Relaxed structures from a DFT study of CCHCH(C)O adsorbed on Ir(211)

They can include metastable forms and reference structures, such as a clean host or a free molecule. Learned potentials proposed many of the starting structures, and made any amorphous part.

A slab (C4H2Ir72O), relaxed in rev-vdW-DF2 with the first 36 atoms held:
79
Lattice="10.5678 0 0 -2.1136 10.3543 0 0 0 25" pbc="T T F"
Ir 9.511 0.863 6
Ir 7.397 2.589 6
Ir 5.284 4.314 6
Ir 3.17 6.04 6
Ir 1.057 7.766 6
Ir -1.057 9.492 6
Ir 3.523 0 6.788
Ir 1.409 1.726 6.788
Ir -0.705 3.451 6.788
Ir 7.75 5.177 6.788
Ir 5.636 6.903 6.788
Ir 3.523 8.629 6.788
Ir 5.988 0.863 7.575
Ir 3.875 2.589 7.575
Ir 1.761 4.314 7.575
Ir -0.352 6.04 7.575
Ir 8.102 7.766 7.575
Ir 5.988 9.492 7.575
Ir 0 0 8.363
Ir 8.454 1.726 8.363
Ir 6.341 3.451 8.363
Ir 4.227 5.177 8.363
Ir 2.114 6.903 8.363
Ir 0 8.629 8.363
Ir 2.466 0.863 9.151
Ir 0.352 2.589 9.151
Ir 8.806 4.314 9.151
Ir 6.693 6.04 9.151
Ir 4.579 7.766 9.151
Ir 2.466 9.492 9.151
Ir 7.045 0 9.938
Ir 4.932 1.726 9.938
Ir 2.818 3.451 9.938
Ir 0.705 5.177 9.938
Ir -1.409 6.903 9.938
Ir 7.045 8.629 9.938
Ir 9.512 0.865 10.696
Ir 7.387 2.571 10.709
Ir 5.283 4.287 10.686
Ir 3.142 6.039 10.686
Ir 1.033 7.755 10.704
Ir -1.063 9.49 10.7
Ir 1.392 1.709 11.464
Ir 9.85 3.431 11.465
Ir 7.726 5.157 11.474
Ir 5.622 6.882 11.46
Ir 3.508 8.604 11.466
Ir 1.392 10.333 11.454
Ir 8.109 7.789 12.239
Ir 6.014 9.511 12.236
Ir 6.007 0.88 12.255
Ir 3.859 2.595 12.271
Ir 1.756 4.296 12.252
Ir -0.318 6.038 12.284
Ir 8.437 1.736 13.14
Ir 4.191 5.18 13.093
Ir -0.004 8.63 13.123
Ir 10.559 0.002 13.152
Ir 6.339 3.433 13.277
Ir 2.073 6.917 13.262
Ir 2.427 0.839 13.786
Ir 0.325 2.552 13.788
Ir 8.84 4.278 13.785
Ir 2.429 9.504 13.773
Ir 6.69 6.027 13.918
Ir 4.583 7.803 13.896
Ir 4.862 1.566 14.512
Ir 9.088 6.82 14.495
Ir 7.009 8.561 14.494
Ir 4.865 10.296 14.497
Ir 2.897 3.299 14.62
Ir 0.568 5.181 14.586
C 3.448 6.378 14.639
C 5.429 4.627 14.661
C 4.441 4.409 15.73
O 2.131 4.792 15.924
C 3.39 5.556 15.899
H 4.757 3.917 16.66
H 3.447 6.151 16.826

A slab (C4H2Ir72O), relaxed in rev-vdW-DF2 with the first 36 atoms held:
79
Lattice="10.5678 0 0 -2.1136 10.3543 0 0 0 25" pbc="T T F"
Ir 9.511 0.863 6
Ir 7.397 2.589 6
Ir 5.284 4.314 6
Ir 3.17 6.04 6
Ir 1.057 7.766 6
Ir -1.057 9.492 6
Ir 3.523 0 6.788
Ir 1.409 1.726 6.788
Ir -0.705 3.451 6.788
Ir 7.75 5.177 6.788
Ir 5.636 6.903 6.788
Ir 3.523 8.629 6.788
Ir 5.988 0.863 7.575
Ir 3.875 2.589 7.575
Ir 1.761 4.314 7.575
Ir -0.352 6.04 7.575
Ir 8.102 7.766 7.575
Ir 5.988 9.492 7.575
Ir 0 0 8.363
Ir 8.454 1.726 8.363
Ir 6.341 3.451 8.363
Ir 4.227 5.177 8.363
Ir 2.114 6.903 8.363
Ir 0 8.629 8.363
Ir 2.466 0.863 9.151
Ir 0.352 2.589 9.151
Ir 8.806 4.314 9.151
Ir 6.693 6.04 9.151
Ir 4.579 7.766 9.151
Ir 2.466 9.492 9.151
Ir 7.045 0 9.938
Ir 4.932 1.726 9.938
Ir 2.818 3.451 9.938
Ir 0.705 5.177 9.938
Ir -1.409 6.903 9.938
Ir 7.045 8.629 9.938
Ir 9.492 0.841 10.715
Ir 7.386 2.564 10.703
Ir 5.266 4.298 10.722
Ir 3.155 6.029 10.689
Ir 1.041 7.751 10.716
Ir -1.062 9.492 10.7
Ir 1.392 10.333 11.443
Ir 1.386 1.706 11.458
Ir 9.839 3.428 11.46
Ir 7.718 5.151 11.474
Ir 5.614 6.866 11.482
Ir 3.506 8.613 11.452
Ir 3.862 2.562 12.248
Ir 1.764 4.319 12.226
Ir 8.122 7.785 12.238
Ir 5.992 9.496 12.25
Ir 5.973 0.906 12.292
Ir -0.346 6.039 12.263
Ir 10.555 0.011 13.137
Ir 8.43 1.761 13.139
Ir 2.119 6.956 13.071
Ir -0.02 8.609 13.135
Ir 6.305 3.45 13.212
Ir 4.14 5.23 13.31
Ir 2.462 0.759 13.763
Ir 0.284 2.563 13.771
Ir 8.857 4.301 13.798
Ir 4.566 7.843 13.794
Ir 2.461 9.498 13.784
Ir 6.719 6.044 13.914
Ir 2.645 3.207 14.537
Ir 0.793 5.201 14.541
Ir 9.128 6.825 14.496
Ir 6.997 8.573 14.495
Ir 4.908 10.302 14.501
Ir 4.85 1.651 14.589
C 5.544 4.641 14.678
C 2.859 5.208 14.994
C 5.011 4.17 16.026
C 3.498 4.472 16.063
O 5.25 2.769 16.172
H 5.539 4.67 16.862
H 3.013 4.366 17.041

A slab (C4H2Ir72O), relaxed in rev-vdW-DF2 with the first 36 atoms held:
79
Lattice="10.5678 0 0 -2.1136 10.3543 0 0 0 25" pbc="T T F"
Ir 9.511 0.863 6
Ir 7.397 2.589 6
Ir 5.284 4.314 6
Ir 3.17 6.04 6
Ir 1.057 7.766 6
Ir -1.057 9.492 6
Ir 3.523 0 6.788
Ir 1.409 1.726 6.788
Ir -0.705 3.451 6.788
Ir 7.75 5.177 6.788
Ir 5.636 6.903 6.788
Ir 3.523 8.629 6.788
Ir 5.988 0.863 7.575
Ir 3.875 2.589 7.575
Ir 1.761 4.314 7.575
Ir -0.352 6.04 7.575
Ir 8.102 7.766 7.575
Ir 5.988 9.492 7.575
Ir 0 0 8.363
Ir 8.454 1.726 8.363
Ir 6.341 3.451 8.363
Ir 4.227 5.177 8.363
Ir 2.114 6.903 8.363
Ir 0 8.629 8.363
Ir 2.466 0.863 9.151
Ir 0.352 2.589 9.151
Ir 8.806 4.314 9.151
Ir 6.693 6.04 9.151
Ir 4.579 7.766 9.151
Ir 2.466 9.492 9.151
Ir 7.045 0 9.938
Ir 4.932 1.726 9.938
Ir 2.818 3.451 9.938
Ir 0.705 5.177 9.938
Ir -1.409 6.903 9.938
Ir 7.045 8.629 9.938
Ir 9.494 0.84 10.72
Ir 7.384 2.567 10.71
Ir 5.276 4.3 10.718
Ir 3.145 6.036 10.681
Ir 1.036 7.749 10.704
Ir -1.059 9.485 10.698
Ir 1.397 1.7 11.457
Ir 9.844 3.427 11.455
Ir 7.727 5.154 11.474
Ir 5.625 6.874 11.468
Ir 3.502 8.606 11.457
Ir 1.39 10.332 11.451
Ir 8.123 7.785 12.246
Ir 5.977 0.906 12.282
Ir 3.86 2.57 12.25
Ir 1.786 4.316 12.261
Ir -0.334 6.035 12.276
Ir 5.994 9.498 12.256
Ir 8.446 1.743 13.144
Ir 4.218 5.165 13.122
Ir 2.135 6.914 13.083
Ir 0.002 8.596 13.136
Ir -0.002 0.002 13.153
Ir 6.344 3.43 13.301
Ir 2.439 0.753 13.769
Ir 0.321 2.563 13.755
Ir 8.854 4.293 13.791
Ir 4.558 7.796 13.784
Ir 2.452 9.483 13.774
Ir 6.705 6.049 13.903
Ir 2.671 3.338 14.526
Ir 9.13 6.821 14.506
Ir 6.987 8.577 14.498
Ir 4.872 10.288 14.502
Ir 4.908 1.595 14.573
Ir 0.753 5.205 14.6
C 5.465 4.704 14.676
C 2.495 5.049 15.585
O 4.236 3.058 15.934
C 4.812 4.41 16.027
C 3.634 5.351 16.272
H 5.557 4.413 16.841
H 3.748 6.206 16.945

A slab (C4H2Ir72O), relaxed in rev-vdW-DF2 with the first 36 atoms held:
79
Lattice="10.5678 0 0 -2.1136 10.3543 0 0 0 25" pbc="T T F"
Ir 9.511 0.863 6
Ir 7.397 2.589 6
Ir 5.284 4.314 6
Ir 3.17 6.04 6
Ir 1.057 7.766 6
Ir -1.057 9.492 6
Ir 3.523 0 6.788
Ir 1.409 1.726 6.788
Ir -0.705 3.451 6.788
Ir 7.75 5.177 6.788
Ir 5.636 6.903 6.788
Ir 3.523 8.629 6.788
Ir 5.988 0.863 7.575
Ir 3.875 2.589 7.575
Ir 1.761 4.314 7.575
Ir -0.352 6.04 7.575
Ir 8.102 7.766 7.575
Ir 5.988 9.492 7.575
Ir 0 0 8.363
Ir 8.454 1.726 8.363
Ir 6.341 3.451 8.363
Ir 4.227 5.177 8.363
Ir 2.114 6.903 8.363
Ir 0 8.629 8.363
Ir 2.466 0.863 9.151
Ir 0.352 2.589 9.151
Ir 8.806 4.314 9.151
Ir 6.693 6.04 9.151
Ir 4.579 7.766 9.151
Ir 2.466 9.492 9.151
Ir 7.045 0 9.938
Ir 4.932 1.726 9.938
Ir 2.818 3.451 9.938
Ir 0.705 5.177 9.938
Ir -1.409 6.903 9.938
Ir 7.045 8.629 9.938
Ir 9.505 0.842 10.719
Ir 7.379 2.578 10.707
Ir 5.26 4.297 10.706
Ir 3.161 6.023 10.71
Ir 1.057 7.76 10.703
Ir -1.068 9.474 10.708
Ir 9.844 3.43 11.447
Ir 1.365 1.693 11.507
Ir 7.729 5.149 11.452
Ir 5.613 6.879 11.469
Ir 3.505 8.604 11.455
Ir 1.394 10.332 11.46
Ir -0.328 6.05 12.234
Ir 8.106 7.758 12.232
Ir 5.975 9.501 12.25
Ir 6.016 0.852 12.289
Ir 3.877 2.587 12.252
Ir 1.755 4.305 12.265
Ir 8.411 1.712 13.113
Ir 6.298 3.438 13.091
Ir 4.218 5.196 13.145
Ir 2.109 6.909 13.133
Ir 0.016 8.63 13.134
Ir 0.064 0.012 13.337
Ir 2.516 0.849 13.801
Ir 6.66 5.955 13.777
Ir 4.557 7.756 13.792
Ir 2.481 9.476 13.79
Ir 0.419 2.609 13.922
Ir 8.764 4.4 13.86
Ir 4.88 1.673 14.51
Ir 2.836 3.409 14.517
Ir 0.689 5.195 14.506
Ir 9.105 6.848 14.484
Ir 6.997 8.483 14.496
Ir 4.88 10.312 14.607
C 9.07 2.683 14.743
C 7.705 10.15 15.071
C 9.705 2.149 15.869
C 9.357 0.701 16.169
O 7.93 0.571 16.256
H 9.994 2.796 16.702
H 9.798 0.385 17.134

A slab (C4H2Ir72O), relaxed in rev-vdW-DF2 with the first 36 atoms held:
79
Lattice="10.5678 0 0 -2.1136 10.3543 0 0 0 25" pbc="T T F"
Ir 9.511 0.863 6
Ir 7.397 2.589 6
Ir 5.284 4.314 6
Ir 3.17 6.04 6
Ir 1.057 7.766 6
Ir -1.057 9.492 6
Ir 3.523 0 6.788
Ir 1.409 1.726 6.788
Ir -0.705 3.451 6.788
Ir 7.75 5.177 6.788
Ir 5.636 6.903 6.788
Ir 3.523 8.629 6.788
Ir 5.988 0.863 7.575
Ir 3.875 2.589 7.575
Ir 1.761 4.314 7.575
Ir -0.352 6.04 7.575
Ir 8.102 7.766 7.575
Ir 5.988 9.492 7.575
Ir 0 0 8.363
Ir 8.454 1.726 8.363
Ir 6.341 3.451 8.363
Ir 4.227 5.177 8.363
Ir 2.114 6.903 8.363
Ir 0 8.629 8.363
Ir 2.466 0.863 9.151
Ir 0.352 2.589 9.151
Ir 8.806 4.314 9.151
Ir 6.693 6.04 9.151
Ir 4.579 7.766 9.151
Ir 2.466 9.492 9.151
Ir 7.045 0 9.938
Ir 4.932 1.726 9.938
Ir 2.818 3.451 9.938
Ir 0.705 5.177 9.938
Ir -1.409 6.903 9.938
Ir 7.045 8.629 9.938
Ir 9.492 0.849 10.709
Ir 7.387 2.577 10.711
Ir 5.275 4.3 10.715
Ir 3.164 6.014 10.703
Ir 1.05 7.747 10.702
Ir -1.08 9.484 10.704
Ir 1.399 1.689 11.478
Ir 9.846 3.43 11.458
Ir 7.736 5.153 11.456
Ir 5.622 6.881 11.462
Ir 3.493 8.606 11.465
Ir 1.395 10.336 11.46
Ir 3.891 2.585 12.25
Ir 5.99 0.88 12.253
Ir 1.766 4.325 12.261
Ir -0.357 6.054 12.266
Ir 8.123 7.755 12.273
Ir 6.002 9.503 12.259
Ir 10.531 0.033 13.086
Ir 8.45 1.738 13.144
Ir 2.131 6.868 13.073
Ir -0.015 8.605 13.078
Ir 6.345 3.461 13.182
Ir 4.23 5.171 13.151
Ir 0.353 2.596 13.79
Ir 8.79 4.287 13.776
Ir 6.691 6.02 13.769
Ir 4.553 7.741 13.776
Ir 2.448 0.858 13.918
Ir 2.517 9.458 13.882
Ir 4.929 1.71 14.517
Ir 2.77 3.385 14.502
Ir 0.665 5.104 14.517
Ir 6.956 8.589 14.547
Ir 4.895 10.281 14.5
Ir -1.406 6.929 14.64
C 0.73 9.386 14.793
C 8.526 8.617 15.664
O 0.156 7.281 15.912
C 0.289 8.695 16.114
C -1.085 9.249 16.377
H 1.026 8.879 16.916
H -1.241 10.147 16.98
